Relaxed structures from a DFT study of interstitial H in amorphous In-Ga-Zn oxide (In:Ga:Zn = 5:1:6)

They can include metastable forms and reference structures, such as a clean host or a free molecule. Learned potentials proposed many of the starting structures, and made any amorphous part.

A periodic cell (Ga6HIn30O90Zn36, charge +1), relaxed in r2SCAN:
163
Lattice="12.7773 0 0 0 12.7773 0 0 0 12.7773" pbc="T T T"
O 11.638 8.47 0.006
O 12.315 4.087 0.139
In 1.629 4.644 0.104
Zn 5.067 8.604 0.091
O 7.627 0.147 0.253
Zn 4.295 11.98 0.347
In 7.285 4.445 0.565
Zn 8.953 11.491 0.551
O 7.914 6.712 0.672
In 0.88 8.722 0.811
O 4.935 4.211 0.874
O 9.008 9.622 0.869
Zn 5.095 2.248 1.105
H 8.797 6.459 1.061
Zn 11.739 0.045 1.425
O 10.283 1.688 1.398
O 10.379 5.881 1.433
O 2.65 12.501 1.351
O 6.981 2.404 1.586
O 12.673 10.778 1.601
In 10.8 3.69 1.701
In 10.899 9.656 1.79
In 2.031 1.796 1.857
O 5.71 8.762 1.915
O 5.478 11.975 2.013
Zn 6.953 0.435 2.068
O 2.214 4.224 2.059
O 10.127 11.846 2.155
O 0.068 1.454 2.256
Ga 3.981 4.774 2.419
In 6.508 6.913 2.45
O 2.037 9.012 2.492
O 7.383 4.964 2.645
O 3.972 1.826 2.707
O 4.495 6.478 2.679
O 12.428 7.725 2.706
Zn 3.827 8.362 2.812
Ga 11.302 6.317 3.019
Zn 6.069 10.325 3.024
O 12.021 4.617 3.149
Zn 1.157 10.794 3.06
Zn 9.851 1.17 3.262
Zn 7.5 3.097 3.318
In 3.757 12.273 3.307
O 8.083 0.343 3.674
O 9.443 3.229 3.698
Zn 1.026 4.289 3.739
O 10.276 9.508 3.78
O 4.246 10.257 3.845
Zn 9.097 11.262 3.794
O 1.684 12.441 4.093
Zn 0.123 1.131 4.151
O 4.039 4.188 4.186
Zn 8.519 5.388 4.262
O 10.037 6.596 4.321
O 7.341 7.116 4.339
O 7.51 10.162 4.277
In 1.03 7.886 4.395
Zn 8.829 8.369 4.361
Ga 4.524 2.406 4.531
O 1.405 2.553 4.546
O 3.195 7.701 4.702
O 4.984 0.488 4.753
O 0.643 10.012 4.811
O 11.078 1.107 4.881
O 6.398 2.706 4.896
O 1.405 5.746 5.015
In 7.07 0.716 5.468
In 11.4 9.787 5.549
In 3.52 5.756 5.57
In 10.165 3.125 5.72
In 3.829 9.394 5.726
O 9.59 11.202 5.81
O 12.217 7.901 5.918
Zn 10.877 6.522 6.123
In 1.296 11.633 6.103
O 8.482 4.62 6.157
Ga 1.987 2.305 6.254
O 3.823 2.292 6.312
O 5.582 5.597 6.319
Zn 6.675 3.906 6.414
O 11.408 4.656 6.384
In 6.865 7.189 6.42
O 8.62 8.398 6.418
In 7.648 10.325 6.434
O 3.249 11.195 6.442
Zn 4.379 12.705 6.512
Zn 0.472 5.21 6.639
In 10.494 0.052 6.744
O 8.58 1.535 6.656
O 5.56 8.795 6.819
O 6.442 12.001 6.844
O 12.105 11.305 6.933
O 1.391 0.751 7.072
O 2.603 8.32 7.284
O 1.154 3.493 7.383
O 10.835 2.075 7.54
O 3.248 5.136 7.594
Zn 8.943 5.267 7.986
O 10.285 6.691 8.017
Zn 5.04 5.239 8.246
Zn 4.482 2.306 8.261
O 6.019 3.497 8.318
O 4.342 0.351 8.429
O 0.748 6.112 8.448
In 12.487 2.588 8.527
O 7.533 6.666 8.544
Ga 1.322 7.898 8.538
O 8.026 10.064 8.507
In 8.996 8.208 8.646
In 4.287 8.306 8.572
Zn 12.62 10.452 8.695
Zn 5.7 11.736 8.676
In 9.014 1.841 8.8
O 9.818 12.715 8.848
O 1.641 11.034 8.9
In 2.2 0.283 9.049
In 2.104 4.443 9.223
Zn 11.775 6.46 9.244
O 12.461 8.492 9.225
O 8.873 3.865 9.31
O 4.683 10.183 9.368
O 4.891 6.61 9.549
O 3.014 2.444 9.566
O 0.265 1.004 9.754
Zn 6.998 3.644 10.04
O 2.526 8.279 9.957
O 11.278 10.782 10.029
In 9.017 11.07 10.012
O 0.255 3.804 10.114
Zn 6.623 6.776 10.366
O 6.829 11.801 10.385
O 7.598 1.81 10.646
O 9.421 8.896 10.63
In 2.832 10.384 10.592
In 11.427 12.749 10.588
O 10.816 5.906 10.809
Zn 5.984 10.08 10.846
O 10.674 2.148 10.88
Zn 10.082 4.142 10.914
Zn 11.435 9.096 10.96
O 2.668 12.527 11.121
O 2.802 5.06 11.162
Zn 3.29 1.627 11.349
O 6.494 4.954 11.368
Zn 2.571 7.088 11.411
Ga 6.593 0.477 11.502
O 6.638 8.39 11.461
In 0.012 2.353 11.664
O 9.662 12.293 11.662
Zn 4.633 5.352 11.943
O 1.423 10.058 12.094
O 4.489 10.35 12.138
O 4.99 1.057 12.269
Zn 8.393 8.41 12.313
O 12.534 0.326 12.4
In 9.162 1.607 12.384
O 1.996 2.487 12.589
In 11.672 6.3 12.617
O 4.043 7.057 12.613
O 9.137 3.74 12.655
O 1.004 6.696 12.693
Zn 1.322 11.909 12.688

A periodic cell (Ga6HIn30O90Zn36, charge +1), relaxed in HSE06:
163
Lattice="12.7773 0 0 0 12.7773 0 0 0 12.7773" pbc="T T T"
O 11.647 8.474 0.003
O 12.329 4.077 0.128
In 1.623 4.639 0.11
Zn 5.085 8.599 0.091
O 7.652 0.173 0.25
Zn 4.32 11.975 0.359
Zn 8.977 11.508 0.537
In 7.284 4.441 0.571
O 7.91 6.711 0.681
In 0.877 8.728 0.809
O 9.032 9.636 0.846
O 4.934 4.208 0.891
Zn 5.092 2.248 1.11
H 8.788 6.46 1.061
Zn 11.749 0.044 1.426
O 10.285 1.719 1.406
O 10.401 5.872 1.413
O 2.669 12.495 1.353
O 6.968 2.409 1.604
O 12.667 10.758 1.61
In 10.819 3.704 1.67
In 2.04 1.77 1.841
In 10.896 9.667 1.786
O 5.709 8.745 1.925
O 5.491 11.978 2.03
Zn 6.968 0.441 2.07
O 2.212 4.232 2.053
O 10.135 11.855 2.144
O 0.092 1.434 2.254
Ga 3.971 4.772 2.428
In 6.502 6.902 2.46
O 2.036 8.998 2.475
O 7.386 4.97 2.636
O 3.957 1.829 2.712
O 4.5 6.468 2.681
O 12.441 7.697 2.718
Zn 3.818 8.345 2.817
Ga 11.3 6.306 3.012
Zn 6.06 10.308 3.038
O 12.009 4.604 3.135
Zn 1.175 10.771 3.054
Zn 9.842 1.214 3.279
Zn 7.483 3.111 3.331
In 3.77 12.27 3.312
O 8.086 0.351 3.689
O 9.42 3.234 3.74
Zn 1.019 4.285 3.737
O 10.287 9.514 3.772
Zn 9.111 11.274 3.79
O 4.238 10.254 3.855
Zn 0.122 1.148 4.148
O 1.701 12.427 4.083
O 4.025 4.19 4.194
Zn 8.518 5.397 4.273
O 10.03 6.604 4.301
O 7.334 7.117 4.339
O 7.526 10.17 4.276
In 1.014 7.869 4.4
Zn 8.827 8.378 4.366
Ga 4.507 2.406 4.538
O 1.389 2.558 4.57
O 3.165 7.687 4.711
O 4.977 0.49 4.758
O 0.657 10.001 4.808
O 11.079 1.114 4.893
O 6.379 2.707 4.909
O 1.392 5.736 5.029
In 7.066 0.732 5.47
In 11.422 9.8 5.525
In 3.494 5.742 5.582
In 10.15 3.138 5.739
In 3.802 9.375 5.723
O 9.619 11.209 5.805
O 12.197 7.915 5.9
Zn 10.86 6.538 6.116
In 1.301 11.638 6.075
O 8.467 4.625 6.168
Ga 1.979 2.299 6.266
O 3.808 2.295 6.308
O 5.559 5.619 6.318
Zn 6.653 3.926 6.418
O 11.387 4.672 6.37
In 6.83 7.213 6.408
O 8.58 8.407 6.416
In 7.688 10.356 6.418
O 3.232 11.171 6.437
Zn 4.378 12.668 6.506
In 10.507 0.06 6.738
O 8.575 1.538 6.664
Zn 0.459 5.189 6.656
O 5.515 8.783 6.818
O 6.458 12.002 6.829
O 12.121 11.309 6.911
O 1.412 0.731 7.071
O 2.593 8.312 7.301
O 1.13 3.468 7.397
O 10.837 2.083 7.541
O 3.226 5.103 7.595
Zn 8.924 5.284 7.992
O 10.261 6.718 8.016
Zn 4.471 2.302 8.247
Zn 5.018 5.249 8.241
O 6.002 3.508 8.326
O 4.345 0.343 8.414
In 12.486 2.555 8.541
O 0.744 6.103 8.466
O 7.518 6.684 8.542
O 8.06 10.094 8.482
Ga 1.329 7.882 8.561
In 8.963 8.22 8.636
In 4.272 8.325 8.572
Zn 12.632 10.459 8.687
Zn 5.708 11.737 8.676
In 9.012 1.843 8.784
O 9.83 12.731 8.835
O 1.652 11.029 8.929
In 2.209 0.265 9.045
In 2.092 4.421 9.229
Zn 11.758 6.487 9.23
O 12.471 8.497 9.223
O 8.879 3.858 9.304
O 4.684 10.183 9.374
O 4.879 6.631 9.527
O 3.012 2.43 9.564
O 0.268 0.979 9.749
Zn 7.003 3.64 10.039
O 2.526 8.279 9.972
O 11.287 10.8 10.023
In 9.039 11.084 9.988
O 0.263 3.765 10.113
Zn 6.593 6.775 10.369
O 6.843 11.804 10.387
O 7.614 1.806 10.633
O 9.418 8.912 10.603
In 2.836 10.379 10.603
In 11.432 12.754 10.595
O 10.846 5.899 10.817
O 10.696 2.144 10.903
Zn 10.083 4.144 10.912
Zn 11.426 9.106 10.949
Zn 5.981 10.091 10.85
O 2.677 12.523 11.112
O 2.789 5.043 11.171
Zn 3.297 1.616 11.346
O 6.488 4.944 11.379
Zn 2.583 7.073 11.417
Ga 6.617 0.483 11.498
O 6.648 8.398 11.456
O 9.662 12.302 11.639
In 0.025 2.345 11.667
Zn 4.624 5.33 11.967
O 1.446 10.057 12.11
O 4.496 10.348 12.142
O 5.011 1.053 12.265
Zn 8.397 8.419 12.307
O 12.541 0.325 12.397
In 9.182 1.615 12.382
O 1.999 2.479 12.595
O 9.12 3.735 12.647
In 11.687 6.315 12.613
O 4.062 7.051 12.603
O 1.005 6.693 12.705
Zn 1.345 11.916 12.672

A periodic cell (Ga6HIn30O90Zn36, charge -1), relaxed in r2SCAN:
163
Lattice="12.7773 0 0 0 12.7773 0 0 0 12.7773" pbc="T T T"
O 11.592 8.386 0.038
O 12.542 4.048 0.058
In 1.913 4.609 0.093
Zn 5.109 8.635 0.096
Zn 1.079 11.713 0.158
H 7.112 3.23 0.259
Zn 4.134 12.07 0.265
O 7.577 0.457 0.398
In 8.093 4.998 0.428
Zn 8.822 11.717 0.614
Zn 5.605 2.717 0.717
O 4.317 4.165 0.7
O 7.737 6.982 0.67
O 8.934 9.829 0.752
In 0.843 8.607 0.869
O 2.487 12.481 1.334
Zn 11.547 0.261 1.418
O 10.11 1.792 1.422
O 10.486 5.656 1.366
O 12.686 10.646 1.604
In 11.227 3.53 1.66
In 10.799 9.75 1.67
In 1.941 1.794 1.783
O 5.314 11.9 1.931
O 5.583 8.741 1.974
O 2.059 4.173 2.146
O 10.147 11.884 2.127
Zn 6.645 0.455 2.235
O 12.682 1.697 2.213
Ga 3.864 4.691 2.446
In 6.463 6.865 2.372
O 7.465 4.94 2.505
O 2.013 8.955 2.533
O 5.918 2.23 2.562
O 4.456 6.38 2.667
O 12.512 7.529 2.704
Zn 3.794 8.284 2.827
Ga 11.258 6.234 2.979
Zn 5.967 10.336 3.018
Zn 1.082 10.693 3.134
O 3.369 1.573 3.191
Zn 9.675 1.307 3.312
O 11.926 4.537 3.323
In 3.637 12.278 3.32
Zn 7.336 3.191 3.38
O 8.043 0.279 3.668
O 10.263 9.501 3.687
Zn 0.975 4.27 3.815
Zn 9.07 11.274 3.766
O 9.245 3.225 3.859
O 4.143 10.299 3.862
Zn 0.012 1.109 4.117
O 1.393 12.397 4.12
O 4.056 4.112 4.189
Zn 8.517 5.348 4.214
O 9.991 6.61 4.25
O 7.471 10.143 4.216
O 7.303 7.079 4.28
Zn 8.774 8.37 4.263
Ga 4.651 2.301 4.367
In 1.027 7.806 4.415
O 5.143 0.383 4.69
O 1.076 2.584 4.718
O 3.22 7.678 4.734
O 10.966 1.097 4.848
O 0.66 9.921 4.892
O 6.402 2.721 5.127
O 1.427 5.724 5.065
In 7.111 0.748 5.503
In 11.363 9.747 5.511
In 3.553 5.701 5.566
In 3.772 9.44 5.725
In 10.135 3.123 5.78
O 9.585 11.158 5.763
O 12.158 7.86 5.885
Zn 10.8 6.511 6.065
In 1.224 11.653 6.139
O 3.833 2.143 6.244
Ga 2.02 2.289 6.208
O 8.467 4.712 6.185
O 5.576 5.64 6.343
O 8.613 8.421 6.35
O 11.353 4.679 6.418
In 6.865 7.211 6.362
In 7.6 10.318 6.39
O 3.208 11.295 6.405
Zn 4.393 0.009 6.451
Zn 6.688 3.962 6.532
Zn 0.423 5.167 6.644
In 10.439 0.025 6.72
O 8.637 1.517 6.712
O 5.58 8.874 6.764
O 12.057 11.276 6.947
O 6.497 12.021 6.874
O 1.33 0.796 7.161
O 2.632 8.398 7.295
O 1.213 3.505 7.361
O 10.92 2.012 7.529
O 3.305 5.046 7.585
Zn 8.96 5.325 7.989
O 10.285 6.769 7.985
Zn 4.465 2.39 8.203
Zn 5.051 5.316 8.297
O 4.406 0.414 8.395
In 12.693 2.307 8.4
O 6.015 3.571 8.412
O 0.802 6.16 8.409
O 7.533 6.725 8.5
Ga 1.366 7.949 8.548
O 8.049 10.112 8.478
In 8.985 8.261 8.61
In 4.333 8.44 8.562
Zn 12.585 10.492 8.736
Zn 5.749 11.812 8.677
In 9.128 1.835 8.844
O 1.629 11.024 8.92
O 9.843 12.663 8.852
In 2.332 0.227 9.064
Zn 11.816 6.559 9.142
In 2.068 4.448 9.186
O 12.491 8.534 9.212
O 8.978 3.883 9.259
O 4.654 10.311 9.358
O 2.984 2.433 9.532
O 4.905 6.743 9.514
O 0.358 0.876 9.842
O 0.167 3.713 9.966
O 2.554 8.323 9.963
Zn 7.114 3.741 10.083
O 11.276 10.763 10.131
In 8.995 11.068 10.056
Zn 6.642 6.905 10.338
O 6.849 11.873 10.44
O 7.657 1.856 10.598
Zn 10.467 4.119 10.632
O 9.399 8.897 10.622
In 11.404 12.734 10.641
O 10.975 5.966 10.74
In 2.775 10.393 10.665
O 10.731 2.061 10.758
Zn 5.895 10.22 10.882
Zn 11.408 9.033 10.989
O 2.875 5.085 11.052
O 2.846 12.519 11.116
Zn 3.38 1.661 11.309
O 6.656 5.154 11.313
Zn 2.649 7.075 11.368
O 6.602 8.541 11.391
Ga 6.634 0.572 11.531
In 0.138 2.313 11.557
O 9.562 12.39 11.676
Zn 4.811 5.413 11.972
O 1.335 9.984 12.116
O 5.049 1.197 12.239
O 4.409 10.352 12.17
In 9.163 1.773 12.292
Zn 8.329 8.468 12.332
O 9.541 3.836 12.374
O 12.483 0.33 12.474
O 2.038 2.442 12.531
In 11.777 6.199 12.595
O 4.1 7.075 12.587
O 1.095 6.652 12.688

A periodic cell (Ga6HIn30O90Zn36, charge -1), relaxed in HSE06:
163
Lattice="12.7773 0 0 0 12.7773 0 0 0 12.7773" pbc="T T T"
O 12.543 4.037 0.036
O 11.607 8.398 0.036
In 1.89 4.601 0.092
Zn 5.122 8.632 0.097
H 7.096 3.225 0.239
Zn 1.084 11.705 0.17
Zn 4.154 12.056 0.281
O 7.597 0.465 0.391
In 8.024 4.978 0.408
Zn 8.853 11.719 0.597
Zn 5.584 2.688 0.723
O 4.318 4.151 0.71
O 7.726 6.962 0.67
O 8.965 9.828 0.743
In 0.847 8.607 0.873
O 2.504 12.478 1.339
Zn 11.547 0.287 1.414
O 10.123 1.822 1.429
O 10.534 5.665 1.355
In 11.241 3.552 1.634
O 12.693 10.628 1.61
In 10.809 9.764 1.674
In 1.948 1.778 1.778
O 5.331 11.898 1.948
O 5.581 8.725 1.985
O 2.058 4.18 2.135
O 10.158 11.89 2.117
Zn 6.665 0.453 2.241
O 12.703 1.695 2.211
Ga 3.857 4.686 2.446
In 6.47 6.859 2.381
O 7.463 4.938 2.5
O 2.02 8.94 2.524
O 5.921 2.216 2.561
O 4.473 6.364 2.66
O 12.531 7.516 2.721
Zn 3.788 8.251 2.825
Ga 11.273 6.229 2.978
Zn 5.955 10.317 3.038
Zn 1.106 10.676 3.133
O 3.371 1.571 3.184
Zn 9.674 1.345 3.329
O 11.924 4.526 3.308
In 3.658 12.286 3.317
Zn 7.31 3.204 3.389
O 8.054 0.291 3.687
O 10.277 9.511 3.685
Zn 0.972 4.264 3.812
Zn 9.083 11.286 3.768
O 9.218 3.233 3.903
O 4.13 10.312 3.875
Zn 0.017 1.122 4.116
O 1.395 12.391 4.117
O 4.043 4.113 4.191
Zn 8.529 5.349 4.215
O 9.996 6.614 4.234
O 7.485 10.152 4.22
O 7.307 7.078 4.279
Zn 8.782 8.375 4.273
Ga 4.632 2.299 4.384
In 1.02 7.797 4.423
O 5.139 0.389 4.701
O 1.084 2.585 4.727
O 3.203 7.666 4.741
O 10.97 1.108 4.861
O 0.674 9.912 4.892
O 6.383 2.72 5.136
O 1.419 5.719 5.073
In 7.109 0.763 5.507
In 11.387 9.761 5.493
In 3.534 5.689 5.572
In 3.749 9.431 5.718
In 10.122 3.132 5.801
O 9.612 11.162 5.764
O 12.143 7.875 5.872
Zn 10.79 6.522 6.062
In 1.227 11.66 6.118
O 3.816 2.138 6.243
Ga 2.008 2.283 6.221
O 8.459 4.713 6.197
O 5.557 5.661 6.335
In 6.832 7.236 6.348
O 11.342 4.689 6.404
O 8.577 8.426 6.351
In 7.635 10.343 6.378
O 3.192 11.277 6.407
Zn 4.382 12.766 6.449
Zn 6.672 3.982 6.526
In 10.446 0.036 6.715
O 8.639 1.512 6.721
Zn 0.417 5.153 6.656
O 5.541 8.868 6.757
O 12.073 11.283 6.929
O 6.515 12.023 6.863
O 1.334 0.784 7.166
O 2.618 8.401 7.303
O 1.195 3.488 7.372
O 10.923 2.019 7.534
O 3.288 5.021 7.581
Zn 8.94 5.339 7.995
O 10.265 6.787 7.987
Zn 4.454 2.383 8.198
Zn 5.031 5.325 8.285
O 4.401 0.405 8.385
In 12.691 2.292 8.41
O 5.997 3.579 8.407
O 0.801 6.156 8.422
O 7.518 6.741 8.496
O 8.084 10.131 8.456
Ga 1.368 7.941 8.563
In 8.959 8.265 8.605
In 4.314 8.458 8.551
Zn 12.595 10.5 8.732
Zn 5.752 11.812 8.67
In 9.137 1.837 8.84
O 9.858 12.679 8.845
O 1.638 11.024 8.948
In 2.333 0.216 9.064
Zn 11.803 6.579 9.131
In 2.062 4.431 9.19
O 12.496 8.54 9.209
O 8.979 3.877 9.255
O 4.661 10.306 9.359
O 2.986 2.423 9.534
O 4.889 6.765 9.484
O 0.35 0.866 9.841
O 0.19 3.683 9.966
O 2.551 8.328 9.971
In 9.017 11.078 10.034
Zn 7.108 3.732 10.069
O 11.284 10.782 10.128
Zn 6.606 6.907 10.336
O 6.864 11.871 10.435
O 7.675 1.854 10.595
O 9.397 8.911 10.6
Zn 10.441 4.127 10.655
O 11.003 5.958 10.743
In 2.781 10.393 10.675
In 11.404 12.742 10.65
O 10.741 2.066 10.789
Zn 5.9 10.221 10.877
Zn 11.397 9.045 10.982
O 2.85 5.074 11.059
O 2.846 12.514 11.102
Zn 3.378 1.643 11.313
O 6.63 5.146 11.301
Zn 2.65 7.068 11.371
O 6.614 8.544 11.391
Ga 6.66 0.569 11.525
In 0.149 2.302 11.553
O 9.56 12.397 11.655
Zn 4.788 5.394 11.989
O 1.369 9.978 12.14
O 5.067 1.178 12.226
O 4.422 10.352 12.166
In 9.171 1.782 12.298
Zn 8.332 8.467 12.34
O 9.504 3.844 12.386
O 12.488 0.325 12.47
O 2.035 2.434 12.54
In 11.789 6.22 12.587
O 4.111 7.077 12.574
O 1.094 6.65 12.702

A periodic cell (Ga6HIn30O90Zn36, charge +1), relaxed in r2SCAN:
163
Lattice="12.7773 0 0 0 12.7773 0 0 0 12.7773" pbc="T T T"
O 1.052 6.591 0.002
O 11.67 8.458 0.044
Zn 1.25 11.886 0.013
O 12.495 4.028 0.078
In 1.908 4.651 0.071
Zn 5.154 8.63 0.093
O 7.627 0.174 0.275
Zn 4.218 12.031 0.313
In 8.38 5.168 0.621
Zn 8.997 11.596 0.589
O 7.761 7.094 0.743
In 1.02 8.575 0.657
O 8.976 9.616 0.84
O 4.363 4.096 0.863
Zn 5.093 2.325 1.107
O 10.44 5.651 1.371
O 2.589 12.574 1.376
Zn 11.696 0.056 1.486
O 10.197 1.663 1.461
H 8.345 9.351 1.527
O 12.702 10.949 1.624
O 6.863 2.283 1.735
In 11.323 3.402 1.726
In 1.991 1.887 1.873
In 11.086 9.611 1.858
O 5.595 8.774 1.978
O 5.406 11.956 1.996
Zn 6.879 0.402 2.114
O 10.146 11.715 2.132
O 12.738 1.66 2.248
O 2.015 4.205 2.151
In 6.421 6.887 2.428
O 1.958 8.958 2.445
Ga 3.785 4.741 2.53
O 7.47 5.012 2.528
O 4.411 6.425 2.629
O 12.306 7.684 2.71
O 3.903 1.854 2.777
Zn 3.756 8.325 2.797
Ga 11.201 6.237 2.998
Zn 5.939 10.35 3.075
Zn 1.201 10.77 3.053
Zn 7.383 3.189 3.276
O 11.964 4.579 3.294
In 3.713 12.375 3.293
Zn 9.706 1.309 3.352
O 8.072 0.264 3.713
O 10.224 9.482 3.752
O 4.094 10.331 3.829
Zn 9.08 11.256 3.792
O 9.28 3.231 3.879
Zn 0.985 4.304 3.876
O 1.595 12.481 4.089
Zn 0.059 1.135 4.156
O 7.471 10.119 4.213
O 3.916 4.211 4.294
Zn 8.464 5.348 4.28
O 9.952 6.59 4.287
O 7.256 7.074 4.331
Zn 8.759 8.334 4.335
In 0.939 7.869 4.383
Ga 4.494 2.43 4.569
O 1.363 2.525 4.561
O 3.128 7.711 4.673
O 4.988 0.506 4.757
O 0.613 10.006 4.791
O 11.027 1.065 4.86
O 6.343 2.782 4.945
O 1.328 5.788 5.1
In 7.056 0.787 5.47
In 11.347 9.798 5.542
In 3.429 5.81 5.683
In 3.73 9.431 5.682
In 10.035 3.154 5.837
O 9.556 11.162 5.803
O 12.137 7.916 5.907
Zn 10.772 6.566 6.109
In 1.235 11.678 6.083
O 8.368 4.719 6.22
Ga 1.982 2.314 6.253
O 3.803 2.258 6.351
O 11.276 4.708 6.42
O 5.485 5.644 6.393
In 6.827 7.176 6.405
O 8.574 8.398 6.389
In 7.578 10.312 6.39
Zn 6.594 3.947 6.503
O 3.185 11.237 6.458
Zn 4.38 12.709 6.51
In 10.427 0.04 6.723
O 8.547 1.577 6.704
Zn 0.329 5.229 6.69
O 5.549 8.872 6.722
O 6.444 12.025 6.815
O 12.077 11.311 6.927
O 1.303 0.8 7.129
O 1.099 3.516 7.325
O 2.614 8.29 7.262
O 10.843 2.027 7.53
O 3.216 5.093 7.666
Zn 8.93 5.312 8.023
O 10.256 6.761 8.036
Zn 4.465 2.36 8.314
Zn 4.986 5.278 8.341
O 4.377 0.393 8.423
In 12.605 2.322 8.414
O 5.993 3.569 8.441
O 0.725 6.137 8.46
O 7.486 6.706 8.541
In 4.33 8.482 8.49
O 7.982 10.087 8.489
Ga 1.366 7.899 8.578
In 8.941 8.246 8.626
Zn 12.615 10.471 8.692
Zn 5.768 11.82 8.668
O 9.794 12.675 8.823
In 9.072 1.83 8.881
O 1.649 11.008 8.908
In 2.273 0.225 9.067
In 1.98 4.403 9.208
Zn 11.759 6.557 9.244
O 8.942 3.873 9.292
O 12.508 8.52 9.25
O 4.662 10.315 9.349
O 2.916 2.377 9.545
O 4.853 6.771 9.528
O 0.32 0.884 9.812
O 0.097 3.697 9.987
O 2.592 8.316 9.953
O 11.271 10.766 10.034
In 8.999 11.075 9.997
Zn 7.109 3.732 10.152
Zn 6.605 6.822 10.37
O 6.843 11.866 10.385
O 9.439 8.901 10.627
In 2.806 10.381 10.633
O 7.614 1.845 10.672
Zn 10.373 4.071 10.732
In 11.429 12.71 10.652
O 10.66 2.022 10.807
O 10.879 5.93 10.827
Zn 5.927 10.197 10.848
Zn 3.29 6.862 10.946
O 2.869 4.98 11.026
Zn 11.477 9.098 10.988
O 2.702 12.501 11.172
Zn 3.316 1.625 11.343
O 6.755 5.127 11.438
O 6.608 8.51 11.365
Ga 6.597 0.523 11.528
In 0.119 2.314 11.588
O 9.639 12.248 11.667
O 1.338 10.078 12.076
Zn 8.387 8.325 12.162
O 4.443 10.344 12.167
O 4.99 1.077 12.273
In 9.143 1.655 12.383
O 9.364 3.726 12.436
Zn 5.099 5.335 12.392
O 12.507 0.366 12.461
O 2.035 2.469 12.577
In 11.792 6.198 12.63
O 4.224 7.003 12.587

A periodic cell (Ga6HIn30O90Zn36, charge +1), relaxed in HSE06:
163
Lattice="12.7773 0 0 0 12.7773 0 0 0 12.7773" pbc="T T T"
O 1.036 6.583 0.037
O 12.498 4.016 0.078
In 1.892 4.65 0.061
O 11.679 8.463 0.053
Zn 5.149 8.623 0.091
O 7.658 0.211 0.273
Zn 4.256 12.024 0.331
In 1.026 8.573 0.645
Zn 9.015 11.602 0.567
In 8.437 5.169 0.716
O 7.757 7.064 0.752
O 8.985 9.617 0.836
O 4.375 4.084 0.865
Zn 5.117 2.323 1.101
O 10.469 5.64 1.375
O 2.616 12.577 1.374
Zn 11.717 0.037 1.476
O 10.221 1.71 1.466
H 8.363 9.37 1.528
O 12.702 10.938 1.642
In 2.023 1.878 1.842
O 6.859 2.282 1.779
In 11.435 3.361 1.76
In 11.098 9.612 1.863
O 5.59 8.758 1.983
O 5.428 11.957 2.013
Zn 6.904 0.403 2.125
O 2.023 4.196 2.132
O 10.15 11.725 2.116
O 0.006 1.639 2.243
In 6.424 6.885 2.437
O 1.955 8.931 2.427
Ga 3.79 4.728 2.52
O 7.49 5.019 2.579
O 4.429 6.404 2.622
O 12.302 7.671 2.736
O 3.9 1.849 2.784
Zn 3.745 8.29 2.788
Ga 11.206 6.224 3.013
Zn 5.931 10.331 3.087
Zn 1.222 10.742 3.051
Zn 7.403 3.184 3.31
O 11.984 4.576 3.3
In 3.73 12.377 3.294
Zn 9.732 1.315 3.372
O 8.086 0.272 3.734
O 10.239 9.494 3.748
O 4.083 10.335 3.827
Zn 9.098 11.268 3.793
O 9.286 3.201 3.933
Zn 1.014 4.296 3.879
O 1.623 12.455 4.091
Zn 0.095 1.108 4.155
O 7.483 10.137 4.219
O 3.906 4.207 4.285
Zn 8.445 5.387 4.326
O 9.951 6.597 4.287
O 7.243 7.103 4.335
Zn 8.762 8.354 4.35
In 0.927 7.854 4.394
Ga 4.484 2.425 4.573
O 1.359 2.521 4.579
O 3.11 7.694 4.674
O 4.988 0.503 4.764
O 11.066 0.994 4.848
O 0.63 9.99 4.792
O 6.328 2.776 4.961
O 1.326 5.782 5.108
In 7.054 0.795 5.472
In 11.372 9.808 5.525
In 3.419 5.793 5.678
In 3.705 9.418 5.66
O 9.587 11.162 5.809
In 10.007 3.183 5.876
O 12.123 7.927 5.899
Zn 10.764 6.578 6.121
In 1.247 11.667 6.077
O 8.355 4.716 6.231
Ga 1.972 2.301 6.266
O 3.788 2.257 6.341
O 11.267 4.722 6.422
O 5.469 5.669 6.379
In 6.779 7.223 6.399
O 8.535 8.413 6.393
In 7.619 10.348 6.383
Zn 6.568 3.964 6.502
O 3.18 11.209 6.455
Zn 4.379 12.677 6.505
In 10.461 0.041 6.712
O 8.542 1.573 6.709
Zn 0.33 5.213 6.7
O 5.496 8.878 6.717
O 6.462 12.031 6.812
O 12.098 11.3 6.916
O 1.313 0.777 7.125
O 1.084 3.493 7.336
O 2.572 8.309 7.261
O 10.844 2.03 7.514
O 3.198 5.073 7.65
Zn 8.888 5.335 8.034
O 10.226 6.776 8.047
Zn 4.455 2.351 8.296
Zn 4.966 5.289 8.328
O 4.367 0.383 8.409
In 12.585 2.328 8.425
O 5.97 3.576 8.425
O 0.716 6.134 8.468
O 7.46 6.737 8.52
In 4.279 8.514 8.47
O 8.021 10.113 8.472
Ga 1.348 7.894 8.586
In 8.914 8.256 8.623
Zn 12.621 10.478 8.702
Zn 5.764 11.823 8.673
In 9.046 1.82 8.848
O 9.819 12.695 8.814
O 1.653 11.02 8.931
In 2.264 0.229 9.066
In 1.978 4.39 9.203
Zn 11.742 6.562 9.238
O 8.939 3.855 9.263
O 12.496 8.521 9.253
O 4.66 10.312 9.355
O 2.921 2.37 9.543
O 4.816 6.808 9.48
O 0.302 0.885 9.799
O 0.12 3.681 9.985
O 2.57 8.331 9.951
O 11.278 10.784 10.046
In 9.023 11.089 9.977
Zn 7.104 3.718 10.15
Zn 6.555 6.831 10.348
O 6.854 11.858 10.388
O 7.628 1.827 10.633
O 9.425 8.907 10.615
In 2.81 10.389 10.637
Zn 10.314 4.084 10.739
In 11.426 12.724 10.659
O 10.899 5.919 10.841
Zn 5.925 10.194 10.846
O 10.685 2.041 10.863
Zn 3.292 6.869 10.925
O 2.828 4.994 11.021
Zn 11.451 9.098 10.983
O 2.696 12.507 11.159
Zn 3.326 1.615 11.341
O 6.665 5.134 11.353
O 6.608 8.507 11.366
Ga 6.628 0.523 11.519
In 0.117 2.313 11.579
O 9.635 12.256 11.644
O 1.375 10.079 12.098
Zn 8.372 8.327 12.17
O 4.45 10.349 12.165
O 5.016 1.069 12.264
In 9.16 1.679 12.394
O 9.218 3.745 12.371
Zn 5.074 5.328 12.377
O 12.52 0.363 12.453
O 2.033 2.471 12.567
In 11.796 6.198 12.635
O 4.209 7.006 12.572
Zn 1.281 11.901 12.769
